Relaxed structures from a DFT study of an N dangling bond (backed by three Ga) near the interface of Al2O3 on GaN(0001)

They can include metastable forms and reference structures, such as a clean host or a free molecule. Learned potentials proposed many of the starting structures, and made any amorphous part.

A reaction's end (Al52Ga75H5N75O79, charge +1), relaxed in r2SCAN:
286
Lattice="11.4785 0 0 -0.4415 11.47 0 -0.3313 -0.3754 23.6772" pbc="T T T"
N 7.868 5.491 0.031
N 0.788 10.113 0.02
N 8.723 2.447 0.093
N 2.534 3.99 0.062
N 10.942 4.778 0.091
N 6.965 8.55 0.14
N 6.542 0.172 0.217
N 0.336 1.696 0.178
N 4.761 6.25 0.153
N 3.921 9.373 0.17
N 10.039 7.827 0.275
N 9.152 10.888 0.274
Ga 5.169 1.481 0.668
Ga 2.175 2.141 0.692
Ga 7.35 3.736 0.669
Ga 2.552 10.623 0.734
Ga 8.294 0.723 0.846
Ga 10.434 2.973 0.756
Ga 4.328 4.463 0.753
Ga 9.569 6.006 0.799
Ga 6.57 6.746 0.765
Ga 3.562 7.582 0.812
Ga 0.296 8.405 0.817
Ga 5.682 9.834 0.818
Ga 10.957 11.347 0.79
Ga 1.137 4.895 0.918
Ga 8.678 9.085 0.878
N 5.187 1.437 2.655
N 2.114 2.199 2.659
N 10.503 2.97 2.705
N 7.399 3.725 2.666
N 4.309 4.485 2.708
N 9.614 6.011 2.743
N 6.531 6.784 2.721
N 3.436 7.553 2.727
N 0.359 8.321 2.735
N 2.542 10.617 2.694
N 10.955 11.372 2.728
N 8.289 0.687 2.769
N 1.225 5.245 2.751
N 8.727 9.087 2.797
N 5.651 9.85 2.751
Ga 3.438 0.928 3.341
Ga 5.647 3.207 3.333
Ga 6.509 0.18 3.367
Ga 0.354 1.691 3.358
Ga 8.722 2.477 3.371
Ga 2.577 3.953 3.388
Ga 10.911 4.74 3.414
Ga 7.837 5.494 3.359
Ga 4.769 6.266 3.358
Ga 1.677 7.05 3.376
Ga 10.057 7.799 3.386
Ga 6.959 8.565 3.402
Ga 3.873 9.356 3.365
Ga 0.799 10.111 3.393
Ga 9.18 10.88 3.396
N 6.518 0.175 5.31
N 3.425 0.929 5.294
N 0.349 1.687 5.309
N 8.742 2.464 5.32
N 5.645 3.218 5.287
N 2.543 3.975 5.323
N 10.942 4.741 5.344
N 7.85 5.51 5.305
N 4.759 6.284 5.302
N 1.664 7.032 5.316
N 10.066 7.801 5.329
N 6.968 8.582 5.339
N 3.867 9.347 5.309
N 0.785 10.096 5.331
N 9.186 10.875 5.338
Ga 5.188 1.44 5.948
Ga 4.322 4.494 5.931
Ga 6.532 6.79 5.949
Ga 3.432 7.56 5.947
Ga 11.392 -0.093 5.989
Ga 8.289 0.674 5.962
Ga 2.104 2.188 5.979
Ga 10.509 2.95 5.986
Ga 7.409 3.731 5.953
Ga 1.227 5.255 5.99
Ga 9.608 6.021 5.971
Ga 0.347 8.313 5.983
Ga 8.748 9.086 5.972
Ga 5.635 9.862 5.957
Ga 2.546 10.621 5.97
N -0.072 -0.102 7.94
N 8.294 0.663 7.909
N 5.175 1.445 7.89
N 2.097 2.193 7.932
N 10.52 2.944 7.938
N 7.416 3.733 7.897
N 4.316 4.505 7.867
N 9.608 6.015 7.913
N 6.542 6.807 7.888
N 3.425 7.567 7.89
N 0.35 8.306 7.931
N 8.768 9.084 7.916
N 5.632 9.875 7.899
N 2.534 10.623 7.914
N 1.219 5.254 7.952
Ga 8.737 2.444 8.542
Ga 5.637 3.227 8.504
Ga 2.573 3.972 8.542
Ga 4.769 6.296 8.486
Ga 6.98 8.611 8.511
Ga 3.864 9.357 8.537
Ga 6.512 0.197 8.554
Ga 3.425 0.924 8.583
Ga 0.351 1.661 8.63
Ga 10.905 4.742 8.578
Ga 7.843 5.522 8.556
Ga 1.679 7.051 8.575
Ga 10.068 7.783 8.583
Ga 0.792 10.077 8.609
Ga 9.196 10.874 8.575
N 5.633 3.251 10.427
N 4.781 6.319 10.405
N 6.992 8.661 10.441
N 6.488 0.246 10.499
N 3.4 0.922 10.535
N 8.74 2.448 10.477
N 2.601 3.972 10.499
N 10.878 4.74 10.549
N 7.816 5.529 10.514
N 10.072 7.75 10.534
N 3.854 9.371 10.475
N 9.219 10.884 10.519
N 0.348 1.632 10.622
N 1.698 7.026 10.554
N 0.803 10.017 10.572
Ga 7.394 3.716 11.047
Ga 1.226 5.213 10.999
Ga 10.476 2.924 11.137
Ga 4.378 4.555 11.064
Ga 6.512 6.865 11.065
Ga 3.49 7.583 11.084
Ga 8.775 9.107 11.086
Ga 5.635 9.918 11.053
Ga 8.281 0.664 11.175
Ga 5.147 1.519 11.168
Ga 2.125 2.21 11.201
Ga 0.341 8.236 11.247
Ga 2.54 10.609 11.204
Ga 9.536 6.017 11.267
Ga -0.509 11.269 11.293
H 8.314 0.607 12.709
O 1.106 5.034 12.831
O 6.584 7.382 12.828
O 4.787 1.946 12.941
O 7.32 3.372 12.872
O 4.776 4.783 12.904
O 3.879 7.502 12.886
O 9.077 8.966 12.917
O 5.342 9.989 12.868
O 1.834 2.458 13.04
O 10.396 3.008 13.075
O 9.034 6.134 13.125
O -0.245 10.716 13.09
O 2.563 10.842 13.089
O 0.228 7.863 13.157
Al 5.606 3.318 13.734
Al 8.142 7.676 13.653
Al 0.51 3.594 13.78
Al 5.296 8.375 13.797
Al 8.732 2.905 13.879
Al 4.025 6.06 13.916
Al 0.841 6.387 13.928
Al 4.176 10.886 13.923
Al 10.574 9.21 14.06
Al 1.136 11.152 14.3
Al 2.844 2.414 14.518
O 8.651 1.335 14.747
O -0.291 5.248 14.821
O 2.424 6.203 14.763
O 6.967 8.617 14.85
Al 9.34 5.737 14.897
O 5.529 0.469 15
O 4.112 3.621 14.985
O 4.25 9.415 14.962
O 5.082 6.851 15.06
O 9.652 7.621 15.098
O 0.415 0.793 15.169
O 3.034 0.763 15.222
O 6.643 2.984 15.224
O 8.981 4.018 15.182
O 0.719 9.638 15.229
O 9.446 10.246 15.215
Al 10.142 0.505 15.363
O 1.352 3.16 15.356
Al 7.018 1.177 15.578
O 7.536 5.944 15.65
Al 7.96 9.641 15.935
Al 6.502 7.316 16.119
Al 7.463 4.224 16.282
Al 4.492 0.845 16.483
Al 2.419 6.494 16.509
O 7.25 11.095 16.548
Al 0.621 1.983 16.623
Al -0.158 5.065 16.619
Al 4.07 9.159 16.649
Al 4.345 3.974 16.713
O 10.324 1.445 16.839
O 0.75 6.486 16.923
O 2.585 8.22 16.855
Al 0.981 9.116 16.884
O 9.735 5.827 16.977
Al 9.624 7.612 17.002
O 7.975 8.276 17.083
O 6.138 1.442 17.197
O 3.811 2.379 17.266
O 5.326 8.058 17.346
O 5.92 4.536 17.361
O 3.23 5.22 17.423
O 10.777 8.895 17.434
O 3.97 10.755 17.449
O -0.011 3.564 17.514
O 8.497 3.82 17.774
Al 9.545 2.454 18.024
Al 7.137 0.367 18.064
O 1.504 1.416 18.122
O 1.56 9.869 18.474
Al 9.059 5.36 18.695
O 8.482 1.183 18.756
Al 3.291 2.325 18.946
O 9.705 7.228 19.022
Al 5.069 7.68 19.057
Al 10.263 9.294 19.11
Al 1.524 -0.008 19.198
Al 5.89 4.639 19.183
O 5.901 10.792 19.238
Al 4.088 10.663 19.338
O -0.633 11.016 19.307
Al 0.306 3.453 19.371
O 2.133 3.679 19.37
Al 2.925 5.326 19.364
O 4.646 6.015 19.436
O 3.746 8.818 19.44
O 8.679 10.12 19.357
O 10.551 2.192 19.5
O 10.692 4.945 19.499
O 1.674 6.651 19.474
O 3.393 0.615 19.594
Al 1.942 8.457 19.64
Al 9.854 0.494 19.669
O 4.8 3.277 19.663
O 7.53 5.209 19.703
Al -0.191 6.669 19.817
O 6.496 8.091 19.934
Al 7.106 9.686 19.854
O 0.12 8.517 20.088
O 1.575 -0.253 21.13
O 6.718 2.069 21.333
O 0.531 3.594 21.315
O 3.032 5.142 21.309
O 3.99 10.642 21.313
O 9.318 0.628 21.406
Al 5.236 2.937 21.537
O 5.805 4.763 21.533
O 2.042 8.686 21.476
O 3.411 2.288 21.558
O 8.947 3.848 21.576
Al 7.596 5.128 21.636
O 10.797 6.322 21.567
O 7.228 9.759 21.628
Al 3.173 0.465 21.654
O 8.02 6.915 21.72
O 4.829 7.642 21.744
O 10.017 9.267 21.736
Al 0.451 9.632 21.736
Al 2.234 3.632 21.825
Al 10.596 4.513 21.848
Al 8.334 2.122 21.877
Al 6.632 8.066 21.876
Al 4.481 5.893 21.959
Al 3.69 9.027 21.985
Al 9.626 7.526 22.123
Al 8.75 10.478 22.131
H -0.017 1.299 22.833
H 1.61 7.552 22.811
H 6.246 -0.229 22.873
H 1.198 6.11 23.152
N 3.105 0.5 23.636
N 5.259 2.862 23.645
N 1.434 6.967 23.648

A reaction's end (Al52Ga75H5N75O79, charge +1), relaxed in HSE06:
286
Lattice="11.4785 0 0 -0.4415 11.47 0 -0.3313 -0.3754 23.6772" pbc="T T T"
N 3.457 0.903 0.001
N 7.902 5.505 0.041
N 8.77 2.447 0.118
N 2.55 4.009 0.098
N 6.987 8.551 0.135
N 0.826 10.129 0.128
N 6.563 0.17 0.23
N 0.362 1.694 0.224
N 10.98 4.764 0.178
N 4.772 6.272 0.179
N 3.907 9.367 0.17
N 1.709 7.071 0.287
N 10.079 7.853 0.283
N 9.199 10.878 0.267
Ga 5.196 1.493 0.696
Ga 2.184 2.202 0.734
Ga 7.392 3.742 0.685
Ga 8.326 0.718 0.847
Ga 10.49 2.994 0.817
Ga 4.34 4.477 0.769
Ga 1.255 5.244 0.836
Ga 9.606 6.016 0.818
Ga 6.582 6.751 0.776
Ga 3.513 7.581 0.843
Ga 5.683 9.823 0.811
Ga 2.597 10.65 0.794
Ga 0.368 8.37 0.868
Ga 8.703 9.086 0.888
Ga 10.978 11.363 0.857
N 5.21 1.451 2.676
N 2.133 2.21 2.696
N 7.421 3.737 2.679
N 4.328 4.498 2.725
N 6.553 6.793 2.732
N 2.569 10.634 2.739
N 8.31 0.692 2.774
N 10.52 2.976 2.753
N 1.25 5.271 2.767
N 9.636 6.029 2.759
N 3.46 7.573 2.772
N 0.374 8.341 2.79
N 8.741 9.098 2.807
N 5.666 9.858 2.751
N 10.969 11.386 2.778
Ga 5.664 3.225 3.344
Ga 6.529 0.186 3.371
Ga 3.458 0.95 3.369
Ga 0.375 1.709 3.393
Ga 8.741 2.485 3.385
Ga 2.572 3.985 3.383
Ga 10.96 4.759 3.405
Ga 7.862 5.507 3.368
Ga 4.786 6.28 3.37
Ga 1.695 7.053 3.415
Ga 10.075 7.814 3.407
Ga 6.973 8.575 3.408
Ga 3.896 9.364 3.393
Ga 0.819 10.123 3.426
Ga 9.192 10.889 3.419
N 6.531 0.187 5.319
N 3.441 0.946 5.32
N 0.364 1.703 5.34
N 8.752 2.475 5.336
N 5.658 3.232 5.301
N 2.555 3.991 5.334
N 7.863 5.525 5.316
N 4.773 6.297 5.319
N 10.076 7.817 5.35
N 6.978 8.596 5.349
N 3.883 9.364 5.337
N 10.956 4.758 5.353
N 1.679 7.051 5.356
N 0.801 10.116 5.362
N 9.197 10.888 5.359
Ga 4.33 4.507 5.937
Ga -0.075 -0.076 6.006
Ga 8.298 0.688 5.972
Ga 5.204 1.455 5.961
Ga 2.121 2.21 5.992
Ga 10.52 2.971 5.991
Ga 7.419 3.746 5.957
Ga 1.239 5.268 6
Ga 9.623 6.032 5.973
Ga 6.543 6.803 5.956
Ga 3.448 7.575 5.964
Ga 0.358 8.331 5.998
Ga 8.755 9.098 5.983
Ga 5.648 9.877 5.971
Ga 2.562 10.638 5.991
N 8.297 0.68 7.92
N 5.185 1.459 7.907
N 2.107 2.209 7.947
N 10.526 2.962 7.95
N 7.42 3.75 7.902
N 4.32 4.52 7.878
N 9.614 6.032 7.919
N 6.545 6.822 7.897
N 3.434 7.584 7.909
N 0.354 8.325 7.947
N 8.769 9.1 7.929
N 5.637 9.89 7.916
N 2.544 10.64 7.937
N -0.066 -0.083 7.958
N 1.226 5.269 7.969
Ga 8.741 2.465 8.539
Ga 5.642 3.245 8.509
Ga 2.58 3.986 8.549
Ga 4.773 6.308 8.495
Ga 6.981 8.623 8.516
Ga 6.519 0.209 8.565
Ga 3.433 0.943 8.596
Ga 0.36 1.682 8.634
Ga 10.911 4.761 8.579
Ga 7.848 5.537 8.553
Ga 1.683 7.068 8.575
Ga 10.072 7.799 8.582
Ga 3.869 9.37 8.553
Ga 0.8 10.096 8.616
Ga 9.199 10.891 8.574
N 5.632 3.27 10.433
N 4.775 6.329 10.417
N 6.986 8.673 10.447
N 6.492 0.251 10.515
N 8.737 2.472 10.474
N 2.6 3.986 10.511
N 7.813 5.545 10.511
N 10.07 7.769 10.535
N 3.848 9.38 10.498
N 9.216 10.901 10.518
N 3.403 0.943 10.553
N 0.353 1.656 10.635
N 10.879 4.762 10.555
N 1.692 7.046 10.558
N 0.807 10.04 10.58
Ga 7.39 3.736 11.049
Ga 1.227 5.233 10.987
Ga 10.472 2.946 11.122
Ga 4.374 4.568 11.078
Ga 6.508 6.875 11.057
Ga 3.482 7.587 11.098
Ga 8.769 9.123 11.071
Ga 5.631 9.923 11.066
Ga 8.286 0.688 11.164
Ga 5.159 1.534 11.171
Ga 2.13 2.232 11.223
Ga 0.337 8.261 11.235
Ga 2.541 10.633 11.215
Ga -0.073 -0.179 11.278
Ga 9.529 6.037 11.259
H 8.352 0.677 12.706
O 1.142 5.068 12.83
O 6.548 7.375 12.824
O 4.836 1.942 12.938
O 7.309 3.405 12.879
O 4.723 4.777 12.932
O 3.806 7.464 12.916
O 9.044 8.981 12.902
O 5.306 9.956 12.883
O 1.829 2.497 13.081
O 10.386 3.042 13.06
O 9.008 6.151 13.113
O -0.265 10.737 13.077
O 2.549 10.887 13.112
O 0.215 7.905 13.162
Al 8.108 7.687 13.639
Al 5.589 3.326 13.731
Al 0.491 3.628 13.75
Al 5.248 8.336 13.801
Al 8.72 2.909 13.855
Al 0.843 6.428 13.896
Al 4.161 10.85 13.933
Al 3.957 6.032 13.966
Al 10.533 9.248 14.026
Al 1.101 11.214 14.284
Al 2.765 2.472 14.606
O 8.608 1.359 14.754
O -0.297 5.318 14.779
O 6.912 8.619 14.828
Al 9.31 5.757 14.885
O 2.346 6.219 14.866
O 5.461 0.457 15.024
O 4.066 3.644 15.017
O 4.19 9.385 14.977
O 0.339 0.856 15.11
O 5.047 6.841 15.06
O 9.573 7.647 15.069
O 6.602 2.995 15.24
O 8.983 4.019 15.16
O 0.704 9.734 15.24
O 9.404 10.25 15.186
O 2.94 0.828 15.287
Al 10.082 0.504 15.352
O 1.238 3.237 15.396
Al 6.962 1.183 15.581
O 7.502 5.944 15.656
Al 7.907 9.651 15.893
Al 6.457 7.321 16.112
Al 7.473 4.222 16.283
Al 4.442 0.828 16.51
Al -0.221 4.874 16.508
O 7.228 11.109 16.523
Al 0.565 1.907 16.633
Al 2.356 6.436 16.628
Al 4.392 3.949 16.74
Al 3.989 9.114 16.662
O 9.738 5.782 16.843
O 10.29 1.314 16.888
Al 9.513 7.59 16.948
O 2.448 8.191 16.874
Al 0.958 9.267 16.893
O 7.891 8.3 17.048
O 6.11 1.416 17.211
O 0.703 6.197 17.216
O 3.814 2.374 17.309
O 5.96 4.509 17.391
O 3.291 5.194 17.439
O 5.251 8.025 17.353
O 10.775 8.835 17.364
O -0.14 3.441 17.513
O 3.926 10.721 17.457
O 8.523 3.8 17.765
Al 9.586 2.434 18.031
Al 7.144 0.361 18.062
O 1.455 1.353 18.094
O 1.549 9.899 18.508
Al 9.075 5.338 18.674
O 8.49 1.165 18.773
O 9.633 7.137 18.79
Al 0.025 6.605 18.905
Al 3.369 2.343 19.012
Al 5.058 7.678 19.083
Al 10.3 9.245 19.077
Al 1.531 0.012 19.241
Al 5.948 4.638 19.207
O 5.909 10.772 19.236
O 2.145 3.651 19.349
O 8.711 10.07 19.32
Al 0.318 3.442 19.39
O 10.791 5 19.398
Al 3.038 5.26 19.388
O 4.722 5.999 19.449
O 1.88 6.624 19.399
Al 4.082 10.652 19.353
O -0.608 10.954 19.376
O 10.566 2.171 19.537
O 3.733 8.818 19.464
O 3.396 0.623 19.603
Al 1.926 8.432 19.639
Al 9.871 0.465 19.665
O 4.824 3.31 19.693
O 7.587 5.167 19.733
O 0.111 8.201 19.784
Al 7.136 9.673 19.844
O 6.494 8.093 19.944
O 1.584 -0.179 21.2
O 0.567 3.602 21.325
O 3.084 5.115 21.317
H 0.147 6.518 21.25
O 3.962 10.627 21.325
O 9.342 0.605 21.405
O 6.756 2.104 21.356
O 1.939 8.717 21.453
O 3.452 2.299 21.567
Al 5.279 2.965 21.605
O 9.006 3.836 21.6
O 5.846 4.784 21.565
O 7.333 9.72 21.613
Al 3.203 0.489 21.712
Al 7.645 5.123 21.663
O 10.838 6.241 21.73
O 8.092 6.925 21.703
O 4.822 7.651 21.743
O 10.182 9.264 21.688
Al 8.37 2.109 21.907
Al 2.268 3.636 21.892
Al 6.658 8.059 21.877
Al 0.53 9.761 21.933
Al 10.64 4.405 22.002
Al 4.507 5.898 21.996
Al 3.63 9.002 21.984
Al 9.675 7.557 22.139
Al 8.837 10.46 22.127
H 6.261 -0.223 22.888
H 0.004 1.293 22.883
H 1.41 6.723 22.951
N 5.292 2.876 23.669

A reaction's end (Al52Ga75H5N75O79, charge +1), relaxed in HSE06:
286
Lattice="11.4785 0 0 -0.4415 11.47 0 -0.3313 -0.3754 23.6772" pbc="T T T"
N 7.839 5.498 0.036
N 8.734 2.461 0.123
N 10.948 4.785 0.131
N 0.771 10.1 0.06
N 6.523 0.178 0.24
N 0.322 1.69 0.212
N 2.504 3.995 0.161
N 4.744 6.275 0.229
N 6.942 8.56 0.155
N 3.889 9.373 0.211
N 1.665 7.072 0.297
N 10.024 7.838 0.307
N 9.132 10.889 0.278
Ga 5.145 1.488 0.684
Ga 7.342 3.738 0.678
Ga 2.138 2.179 0.75
Ga 10.464 3.012 0.789
Ga 4.305 4.471 0.797
Ga 1.201 5.255 0.846
Ga 9.56 6.003 0.806
Ga 6.555 6.759 0.8
Ga 5.656 9.835 0.844
Ga 2.527 10.637 0.76
Ga 10.937 11.343 0.813
Ga 8.286 0.736 0.858
Ga 3.463 7.585 0.857
Ga 0.318 8.367 0.858
Ga 8.663 9.09 0.895
N 5.172 1.449 2.671
N 2.099 2.201 2.705
N 10.492 2.979 2.735
N 7.383 3.733 2.677
N 4.296 4.494 2.744
N 2.527 10.629 2.72
N 8.277 0.697 2.782
N 1.213 5.27 2.776
N 9.599 6.017 2.756
N 6.523 6.793 2.75
N 3.424 7.569 2.784
N 0.338 8.338 2.787
N 8.709 9.096 2.814
N 5.637 9.859 2.775
N 10.936 11.379 2.751
Ga 5.633 3.218 3.348
Ga 6.498 0.191 3.374
Ga 3.424 0.939 3.361
Ga 0.337 1.699 3.377
Ga 8.714 2.49 3.375
Ga 2.535 3.98 3.383
Ga 10.925 4.754 3.406
Ga 7.831 5.5 3.371
Ga 4.754 6.28 3.378
Ga 1.658 7.053 3.417
Ga 10.042 7.807 3.4
Ga 6.946 8.574 3.419
Ga 3.857 9.365 3.387
Ga 0.78 10.12 3.414
Ga 9.165 10.887 3.408
N 6.51 0.184 5.321
N 3.417 0.939 5.314
N 0.337 1.695 5.33
N 8.731 2.474 5.33
N 5.637 3.226 5.305
N 2.531 3.986 5.337
N 7.84 5.518 5.319
N 4.751 6.293 5.328
N 10.052 7.81 5.348
N 3.858 9.359 5.334
N 10.931 4.752 5.356
N 1.654 7.046 5.361
N 6.958 8.588 5.357
N 0.774 10.109 5.356
N 9.176 10.883 5.352
Ga 4.308 4.501 5.935
Ga 11.381 -0.082 5.999
Ga 8.282 0.685 5.961
Ga 5.181 1.449 5.953
Ga 2.095 2.202 5.98
Ga 10.498 2.964 5.985
Ga 7.401 3.74 5.958
Ga 1.215 5.263 5.997
Ga 9.599 6.028 5.973
Ga 6.525 6.796 5.958
Ga 3.424 7.57 5.963
Ga 0.333 8.325 5.996
Ga 8.736 9.095 5.98
Ga 5.628 9.871 5.96
Ga 2.535 10.631 5.978
N 8.294 0.673 7.91
N 5.174 1.45 7.897
N 2.091 2.201 7.941
N 10.511 2.952 7.946
N 7.412 3.744 7.907
N 4.308 4.51 7.88
N 9.597 6.026 7.921
N 6.538 6.813 7.902
N 3.42 7.575 7.914
N 8.758 9.094 7.929
N 5.629 9.878 7.904
N 2.527 10.631 7.923
N -0.079 -0.091 7.955
N 1.21 5.26 7.971
N 0.34 8.315 7.951
Ga 6.516 0.198 8.537
Ga 8.729 2.453 8.54
Ga 5.635 3.233 8.5
Ga 2.565 3.977 8.54
Ga 4.767 6.3 8.487
Ga 6.972 8.615 8.517
Ga 3.86 9.372 8.533
Ga 3.42 0.932 8.574
Ga 0.344 1.674 8.627
Ga 10.891 4.751 8.569
Ga 7.837 5.53 8.567
Ga 1.669 7.057 8.576
Ga 10.056 7.792 8.584
Ga 0.787 10.089 8.609
Ga 9.188 10.883 8.575
N 5.637 3.252 10.428
N 4.783 6.319 10.412
N 6.507 0.238 10.474
N 3.406 0.929 10.528
N 8.733 2.457 10.48
N 2.594 3.975 10.511
N 10.857 4.748 10.539
N 7.81 5.536 10.536
N 10.062 7.76 10.539
N 6.985 8.664 10.452
N 3.852 9.39 10.473
N 9.217 10.891 10.523
N 0.347 1.648 10.634
N 1.691 7.026 10.574
N 0.804 10.032 10.575
Ga 4.379 4.551 11.044
Ga 1.204 5.205 10.979
Ga 5.634 9.929 11.047
Ga 5.175 1.499 11.124
Ga 10.464 2.936 11.124
Ga 7.391 3.721 11.058
Ga 6.511 6.876 11.08
Ga 3.492 7.601 11.051
Ga 8.768 9.117 11.087
Ga 8.282 0.671 11.171
Ga 2.135 2.206 11.19
Ga 0.331 8.256 11.229
Ga 2.54 10.624 11.205
Ga 9.531 6.03 11.274
Ga -0.514 11.28 11.282
H 8.318 0.635 12.712
O 0.975 4.97 12.813
O 3.948 7.555 12.839
O 4.93 1.803 12.918
O 7.329 3.387 12.894
O 4.77 4.739 12.901
O 6.6 7.388 12.855
O 9.065 8.989 12.923
O 5.36 10.037 12.87
O 1.878 2.418 13.061
O 10.395 2.994 13.084
O 0.21 7.897 13.139
O -0.251 10.737 13.085
O 2.562 10.874 13.093
O 9.074 6.161 13.159
Al 5.614 3.241 13.715
Al 0.535 3.484 13.728
Al 8.156 7.691 13.677
Al 4.092 6.103 13.813
Al 0.806 6.387 13.824
Al 5.312 8.437 13.794
Al 8.738 2.945 13.901
Al 4.194 10.964 13.902
Al 10.553 9.254 14.048
Al 1.125 11.177 14.287
Al 2.79 2.389 14.606
O 2.427 6.237 14.561
O 8.636 1.384 14.776
O 4.16 3.457 14.939
Al 9.402 5.8 14.946
O 6.947 8.635 14.87
O -0.227 5.475 14.954
O 4.25 9.46 14.955
O 5.515 0.495 15.055
O 0.383 0.838 15.138
O 5.048 6.87 15.058
O 9.591 7.681 15.124
O 9.027 4.077 15.188
O 0.684 9.695 15.241
O 9.427 10.271 15.217
O 2.991 0.743 15.265
O 6.648 3.031 15.275
Al 10.114 0.524 15.367
O 1.295 3.186 15.368
Al 7.01 1.203 15.625
O 7.57 5.987 15.756
Al 7.94 9.672 15.94
Al 6.472 7.339 16.137
Al 7.529 4.254 16.331
Al 2.598 6.485 16.259
Al 4.478 0.825 16.524
Al 0.584 1.949 16.65
Al 4.571 3.844 16.623
Al 4.032 9.163 16.636
O 7.254 11.131 16.563
Al -0.067 5.018 16.677
O 2.506 8.193 16.753
O 10.316 1.373 16.881
Al 0.985 9.227 16.894
O 9.878 5.892 17.024
Al 9.559 7.638 17.026
O 3.542 5.237 17.055
O 7.939 8.338 17.119
O 6.129 1.441 17.237
O 3.824 2.377 17.286
O 1.263 5.933 17.293
O 5.263 8.044 17.347
O 6.021 4.473 17.43
O -0.111 3.486 17.531
O 10.832 8.799 17.459
O 3.935 10.739 17.466
O 8.582 3.862 17.787
Al 9.617 2.479 18.043
Al 7.154 0.386 18.102
O 1.489 1.415 18.132
O 1.555 9.885 18.488
Al 2.643 5.425 18.632
Al 9.06 5.373 18.744
O 8.498 1.222 18.773
Al 3.333 2.381 18.99
O 9.652 7.241 19.074
Al 4.981 7.638 19.068
Al 10.255 9.286 19.132
Al 1.512 0.009 19.229
O 2.142 3.801 19.214
Al 5.81 4.661 19.234
O 5.894 10.781 19.239
O 4.434 5.974 19.327
O 8.664 10.111 19.349
O -0.647 11.007 19.296
Al 0.315 3.471 19.398
O 3.697 8.819 19.425
Al 4.072 10.663 19.365
O 10.582 2.187 19.549
O 10.715 4.971 19.488
O 3.38 0.638 19.614
Al 9.849 0.499 19.685
O 4.829 3.227 19.712
O 7.492 5.205 19.729
O 1.689 6.631 19.663
Al 1.917 8.48 19.706
Al 7.089 9.638 19.83
Al -0.238 6.681 19.88
O 6.422 8.061 19.929
O 0.106 8.506 20.09
H 2.356 5.827 20.954
O 1.551 -0.258 21.144
O 0.555 3.645 21.306
O 3.948 10.638 21.325
O 9.3 0.623 21.416
O 6.732 2.123 21.384
O 5.727 4.815 21.515
O 2.01 8.69 21.511
O 3.345 2.335 21.551
Al 5.23 2.947 21.57
O 8.955 3.867 21.59
O 2.864 5.276 21.607
O 10.763 6.326 21.599
O 7.225 9.734 21.604
Al 3.136 0.478 21.68
Al 7.572 5.131 21.652
O 7.993 6.924 21.734
O 10.012 9.265 21.745
O 4.786 7.656 21.755
Al 0.446 9.622 21.804
Al 8.348 2.14 21.915
Al 10.595 4.521 21.927
Al 6.604 8.067 21.895
Al 2.183 3.623 21.991
Al 3.639 9.034 22.042
Al 4.464 5.939 22.069
Al 8.732 10.471 22.136
Al 9.595 7.534 22.164
H 6.228 -0.229 22.898
H -0.025 1.289 22.871
H 1.321 6.724 22.959
N 3.075 0.522 23.655
N 5.236 2.876 23.656
